Relaxed structures from a DFT study of the reaction Cl* + H* → HCl(g) (recombinative desorption) at neighbouring atoms of two dimers in one row (Si-Cl and Sn-H) on otherwise H-covered Si(001)-2×1

They can include metastable forms and reference structures, such as a clean host or a free molecule. Learned potentials proposed many of the starting structures, and made any amorphous part.

A slab (ClH47Si111Sn), relaxed in r2SCAN+rVV10 with the first 64 atoms held:
160
Lattice="15.3748 0 0 0 15.3748 0 0 0 25" pbc="T T F"
H 1.922 0.789 6
H 5.766 0.789 6
H 9.609 0.789 6
H 13.453 0.789 6
H 1.922 3.055 6
H 5.766 3.055 6
H 9.609 3.055 6
H 13.453 3.055 6
H 1.922 4.633 6
H 5.766 4.633 6
H 9.609 4.633 6
H 13.453 4.633 6
H 1.922 6.899 6
H 5.766 6.899 6
H 9.609 6.899 6
H 13.453 6.899 6
H 1.922 8.476 6
H 5.766 8.476 6
H 9.609 8.476 6
H 13.453 8.476 6
H 1.922 10.742 6
H 5.766 10.742 6
H 9.609 10.742 6
H 13.453 10.742 6
H 1.922 12.32 6
H 5.766 12.32 6
H 9.609 12.32 6
H 13.453 12.32 6
H 1.922 14.586 6
H 5.766 14.586 6
H 9.609 14.586 6
H 13.453 14.586 6
Si 1.922 1.922 6.968
Si 5.766 1.922 6.968
Si 9.609 1.922 6.968
Si 13.453 1.922 6.968
Si 1.922 5.766 6.968
Si 5.766 5.766 6.968
Si 9.609 5.766 6.968
Si 13.453 5.766 6.968
Si 1.922 9.609 6.968
Si 5.766 9.609 6.968
Si 9.609 9.609 6.968
Si 13.453 9.609 6.968
Si 1.922 13.453 6.968
Si 5.766 13.453 6.968
Si 9.609 13.453 6.968
Si 13.453 13.453 6.968
Si 0 1.922 8.327
Si 3.844 1.922 8.327
Si 7.687 1.922 8.327
Si 11.531 1.922 8.327
Si 0 5.766 8.327
Si 3.844 5.766 8.327
Si 7.687 5.766 8.327
Si 11.531 5.766 8.327
Si 0 9.609 8.327
Si 3.844 9.609 8.327
Si 7.687 9.609 8.327
Si 11.531 9.609 8.327
Si 0 13.453 8.327
Si 3.844 13.453 8.327
Si 7.687 13.453 8.327
Si 11.531 13.453 8.327
Si 3.874 0.002 9.681
Si 7.66 -0.001 9.688
Si 11.563 0 9.685
Si 15.344 0.001 9.681
Si 3.874 3.843 9.681
Si 7.654 3.844 9.683
Si 11.568 3.844 9.681
Si 15.343 3.844 9.683
Si 3.873 7.685 9.679
Si 7.659 7.689 9.687
Si 11.565 7.688 9.684
Si 15.345 7.686 9.681
Si 3.877 11.532 9.686
Si 7.654 11.531 9.687
Si 11.557 11.531 9.691
Si 15.34 11.531 9.684
Si 1.922 0.001 10.957
Si 1.922 3.844 10.958
Si 9.613 3.844 10.95
Si 1.922 7.686 10.958
Si 9.615 7.697 10.967
Si 1.92 11.531 10.958
Si 9.601 11.532 10.975
Si 9.614 15.365 10.971
Si 5.761 0.007 11.118
Si 13.456 0.004 11.12
Si 5.761 3.842 11.12
Si 13.455 3.843 11.124
Si 5.76 7.68 11.115
Si 13.458 7.683 11.12
Si 5.767 11.533 11.131
Si 13.451 11.532 11.128
Si 1.923 1.922 12.274
Si 9.613 1.926 12.27
Si 1.924 5.765 12.274
Si 9.618 5.766 12.268
Si 1.92 9.608 12.273
Si 9.61 9.613 12.302
Si 9.604 13.447 12.305
Si 1.919 13.454 12.273
Si 5.764 1.926 12.525
Si 13.456 1.923 12.525
Si 5.757 5.76 12.52
Si 13.459 5.764 12.524
Si 5.746 9.596 12.515
Si 13.46 9.601 12.52
Si 5.753 13.467 12.521
Si 13.456 13.462 12.521
Si 7.792 5.728 13.746
Si 0.11 1.922 13.767
Si 3.734 1.923 13.768
Si 7.799 1.949 13.758
Si 11.425 1.925 13.764
Si 0.112 5.765 13.767
Si 3.734 5.765 13.771
Si 11.43 5.761 13.764
Si 7.762 9.531 13.754
Si 0.11 9.607 13.766
Si 3.728 9.606 13.769
Si 11.444 9.606 13.778
Si 0.108 13.455 13.766
Si 3.729 13.456 13.767
Si 7.767 13.536 13.768
Si 11.439 13.457 13.778
Si 8.41 7.632 14.945
Si 0.716 0.001 14.987
Si 3.124 0.002 14.988
Si 10.814 0.01 14.99
Si 8.404 0.053 14.986
Si 0.718 3.843 14.987
Si 3.126 3.843 14.989
Si 8.412 3.844 14.991
Si 10.819 3.844 14.988
Si 0.719 7.686 14.988
Si 3.127 7.686 14.993
Si 10.822 7.678 14.986
Si 0.716 11.531 14.984
Si 3.126 11.531 14.985
Si 11.003 11.53 15.051
Sn 8.384 11.527 15.247
H 0.179 0.001 16.38
H 3.661 0.001 16.382
H 7.866 0.045 16.379
H 11.345 0.02 16.385
H 0.18 3.844 16.38
H 3.662 3.843 16.383
H 7.864 3.849 16.379
H 11.358 3.846 16.38
H 0.179 7.686 16.38
H 3.663 7.688 16.385
H 11.311 7.668 16.395
H 0.182 11.53 16.378
H 3.661 11.532 16.379
H 11.691 11.53 16.375
H 7.744 11.533 16.836
Cl 7.638 7.641 16.883

A slab (H46Si111Sn), relaxed in r2SCAN+rVV10 with the first 64 atoms held:
158
Lattice="15.3748 0 0 0 15.3748 0 0 0 25" pbc="T T F"
H 1.922 0.789 6
H 5.766 0.789 6
H 9.609 0.789 6
H 13.453 0.789 6
H 1.922 3.055 6
H 5.766 3.055 6
H 9.609 3.055 6
H 13.453 3.055 6
H 1.922 4.633 6
H 5.766 4.633 6
H 9.609 4.633 6
H 13.453 4.633 6
H 1.922 6.899 6
H 5.766 6.899 6
H 9.609 6.899 6
H 13.453 6.899 6
H 1.922 8.476 6
H 5.766 8.476 6
H 9.609 8.476 6
H 13.453 8.476 6
H 1.922 10.742 6
H 5.766 10.742 6
H 9.609 10.742 6
H 13.453 10.742 6
H 1.922 12.32 6
H 5.766 12.32 6
H 9.609 12.32 6
H 13.453 12.32 6
H 1.922 14.586 6
H 5.766 14.586 6
H 9.609 14.586 6
H 13.453 14.586 6
Si 1.922 1.922 6.968
Si 5.766 1.922 6.968
Si 9.609 1.922 6.968
Si 13.453 1.922 6.968
Si 1.922 5.766 6.968
Si 5.766 5.766 6.968
Si 9.609 5.766 6.968
Si 13.453 5.766 6.968
Si 1.922 9.609 6.968
Si 5.766 9.609 6.968
Si 9.609 9.609 6.968
Si 13.453 9.609 6.968
Si 1.922 13.453 6.968
Si 5.766 13.453 6.968
Si 9.609 13.453 6.968
Si 13.453 13.453 6.968
Si 0 1.922 8.327
Si 3.844 1.922 8.327
Si 7.687 1.922 8.327
Si 11.531 1.922 8.327
Si 0 5.766 8.327
Si 3.844 5.766 8.327
Si 7.687 5.766 8.327
Si 11.531 5.766 8.327
Si 0 9.609 8.327
Si 3.844 9.609 8.327
Si 7.687 9.609 8.327
Si 11.531 9.609 8.327
Si 0 13.453 8.327
Si 3.844 13.453 8.327
Si 7.687 13.453 8.327
Si 11.531 13.453 8.327
Si 3.881 0.001 9.684
Si 7.66 -0.001 9.689
Si 11.562 0 9.686
Si 15.345 0.001 9.681
Si 3.867 3.841 9.676
Si 7.648 3.844 9.679
Si 11.568 3.847 9.682
Si 15.343 3.843 9.68
Si 3.874 7.687 9.678
Si 7.663 7.69 9.688
Si 11.57 7.689 9.683
Si 15.347 7.687 9.679
Si 3.875 11.533 9.683
Si 7.65 11.529 9.691
Si 11.552 11.524 9.7
Si 15.339 11.532 9.683
Si 9.605 3.829 10.947
Si 1.924 -0.001 10.956
Si 1.92 3.841 10.958
Si 1.923 7.689 10.957
Si 9.621 7.714 10.969
Si 1.919 11.535 10.956
Si 9.591 11.535 10.99
Si 9.613 15.351 10.97
Si 13.458 -0.001 11.118
Si 5.753 3.828 11.109
Si 13.459 3.838 11.121
Si 5.764 7.692 11.113
Si 13.462 7.691 11.119
Si 5.758 11.548 11.128
Si 13.454 11.538 11.127
Si 5.768 15.369 11.127
Si 1.924 1.919 12.273
Si 9.613 1.914 12.269
Si 1.922 5.765 12.269
Si 9.638 5.771 12.253
Si 1.922 9.613 12.27
Si 9.623 9.609 12.345
Si 9.593 13.443 12.32
Si 1.925 13.455 12.275
Si 5.766 1.921 12.525
Si 13.458 1.919 12.522
Si 5.73 5.756 12.489
Si 13.476 5.763 12.51
Si 5.744 9.611 12.507
Si 13.469 9.61 12.519
Si 5.79 13.463 12.546
Si 13.449 13.463 12.527
Si 7.753 5.685 13.717
Si 0.112 1.919 13.766
Si 3.736 1.918 13.767
Si 7.8 1.927 13.76
Si 11.428 1.912 13.76
Si 0.117 5.765 13.769
Si 3.728 5.762 13.768
Si 11.454 5.754 13.751
Si 0.115 9.614 13.766
Si 3.729 9.616 13.765
Si 7.72 9.722 13.811
Si 11.474 9.671 13.798
Si 7.797 13.428 13.819
Si 11.431 13.44 13.781
Si 0.108 13.455 13.762
Si 3.744 13.455 13.761
Si 8.527 7.708 14.479
Si 10.871 7.702 14.933
Si 8.396 0.009 14.971
Si 0.719 3.84 14.986
Si 3.126 3.838 14.987
Si 8.436 3.829 14.985
Si 10.838 3.841 14.978
Si 0.723 7.69 14.984
Si 3.132 7.691 14.983
Si 0.719 11.537 14.985
Si 3.129 11.539 14.986
Si 0.72 15.372 14.986
Si 3.128 15.371 14.986
Si 10.807 15.372 14.983
Si 10.929 11.555 15.086
Sn 8.266 11.563 15.657
H 11.759 11.551 16.331
H 0.183 0.001 16.379
H 3.664 0.002 16.38
H 7.877 0.043 16.373
H 11.342 0.022 16.377
H 0.183 3.844 16.38
H 3.664 3.846 16.38
H 7.879 3.879 16.368
H 11.366 3.857 16.375
H 11.155 7.65 16.396
H 0.191 7.686 16.379
H 3.667 7.687 16.376
H 0.183 11.532 16.378
H 3.665 11.531 16.379
